Relaxed structures from a DFT study of gaseous nPrCOOH; name: butyric acid

They can include metastable forms and fragments. An ion may have rearranged or come apart. Learned potentials proposed many of the starting structures.

The neutral form of the molecule with SMILES CCCC(O)=O (4 C, 8 H and 2 O atoms, singlet), relaxed in ωB97X-D3(BJ):
14
pbc="F F F"
C -1.424 0.766 -0.716
C -1.066 -0.241 0.376
C 0.309 -0.878 0.179
C 1.455 0.085 0.388
O 2.616 -0.398 -0.118
O 1.396 1.147 0.956
H -2.425 1.194 -0.547
H -0.705 1.599 -0.738
H -1.428 0.289 -1.711
H -1.819 -1.046 0.404
H -1.091 0.252 1.361
H 0.47 -1.701 0.897
H 0.412 -1.327 -0.822
H 3.3 0.26 0.089

The cation of the molecule with SMILES CCCC(O)=O (4 C, 8 H and 2 O atoms, charge +1, doublet), relaxed in ωB97X-D3(BJ):
14
pbc="F F F"
C -1.498 0.734 -0.645
C -1.152 -0.453 0.199
C 0.288 -0.953 0.001
C 1.309 0.096 0.283
O 2.477 -0.271 0.666
O 1.087 1.346 0.139
H -2.284 1.422 -0.315
H 0.134 1.499 -0.168
H -1.276 0.718 -1.72
H -1.829 -1.29 -0.063
H -1.337 -0.246 1.266
H 0.526 -1.833 0.616
H 0.465 -1.253 -1.051
H 3.089 0.484 0.791

The neutral form of the molecule with SMILES CCCC([O])=O (4 C, 7 H and 2 O atoms, doublet), relaxed in ωB97X-D3(BJ):
13
pbc="F F F"
C -1.351 0.073 0.776
C -0.62 -0.571 -0.401
C 0.904 -0.505 -0.265
C 1.44 0.893 -0.346
O 0.972 1.812 -1.05
O 2.462 1.301 0.279
H -2.442 -0.001 0.652
H -1.101 1.142 0.867
H -1.086 -0.419 1.727
H -0.918 -0.084 -1.344
H -0.91 -1.63 -0.493
H 1.256 -0.948 0.681
H 1.395 -1.063 -1.082

The cation of the molecule with SMILES CCCC([O])=O (4 C, 7 H and 2 O atoms, charge +1, singlet), relaxed in ωB97X-D3(BJ):
13
pbc="F F F"
C -1.373 -0.112 0.937
C -0.729 -0.27 -0.344
C 0.074 -1.401 -0.739
C 2.263 2.139 0.029
O 3.179 2.837 0.033
O 1.33 1.428 0.024
H -2.351 0.392 0.868
H -0.704 0.65 1.41
H -1.374 -1.01 1.57
H -0.892 0.521 -1.092
H -0.694 -1.988 -1.309
H 0.421 -2.032 0.09
H 0.85 -1.154 -1.477

The anion of the molecule with SMILES CCCC([O])=O (4 C, 7 H and 2 O atoms, charge -1, singlet), relaxed in ωB97X-D3(BJ):
13
pbc="F F F"
C -1.364 0.069 0.753
C -0.604 -0.582 -0.403
C 0.912 -0.47 -0.248
C 1.479 0.983 -0.333
O 0.779 1.817 -0.962
O 2.595 1.155 0.215
H -2.459 -0.007 0.622
H -1.097 1.135 0.815
H -1.106 -0.406 1.717
H -0.892 -0.086 -1.344
H -0.899 -1.648 -0.487
H 1.244 -0.916 0.706
H 1.413 -1.045 -1.048

The neutral form of the molecule with SMILES CC[CH]C(=O)O (4 C, 7 H and 2 O atoms, doublet), relaxed in ωB97X-D3(BJ):
13
pbc="F F F"
C -2.003 -0.291 0.007
C -0.662 0.126 0.618
C 0.42 0.293 -0.388
C 1.807 0.008 -0.064
O 2.207 -0.411 1.008
O 2.654 0.259 -1.101
H -1.923 -1.269 -0.492
H -2.779 -0.369 0.783
H -2.346 0.442 -0.741
H -0.787 1.09 1.153
H -0.327 -0.589 1.387
H 0.198 0.675 -1.389
H 3.542 0.036 -0.782

The cation of the molecule with SMILES CC[CH]C(=O)O (4 C, 7 H and 2 O atoms, charge +1, singlet), relaxed in ωB97X-D3(BJ):
13
pbc="F F F"
C -2.215 -0.088 -0.057
C -0.783 -0.066 0.325
C 0.244 0.062 -0.547
C 1.624 0.083 -0.144
O 2.087 -0.012 1.064
O 2.51 0.211 -1.071
H -2.363 0.008 -1.141
H -2.674 -1.027 0.298
H -2.746 0.727 0.464
H -0.586 -0.163 1.404
H 1.401 -0.108 1.746
H 0.079 0.158 -1.622
H 3.423 0.217 -0.719

The anion of the molecule with SMILES CC[CH]C(=O)O (4 C, 7 H and 2 O atoms, charge -1, singlet), relaxed in ωB97X-D3(BJ):
13
pbc="F F F"
C -1.744 -0.513 0.035
C -0.731 0.468 0.654
C 0.473 0.754 -0.204
C 1.555 -0.105 -0.203
O 1.749 -1.162 0.46
O 2.619 0.255 -1.076
H -1.241 -1.469 -0.184
H -2.602 -0.716 0.707
H -2.14 -0.118 -0.918
H -1.259 1.412 0.898
H -0.399 0.042 1.62
H 0.48 1.617 -0.877
H 3.24 -0.467 -0.911
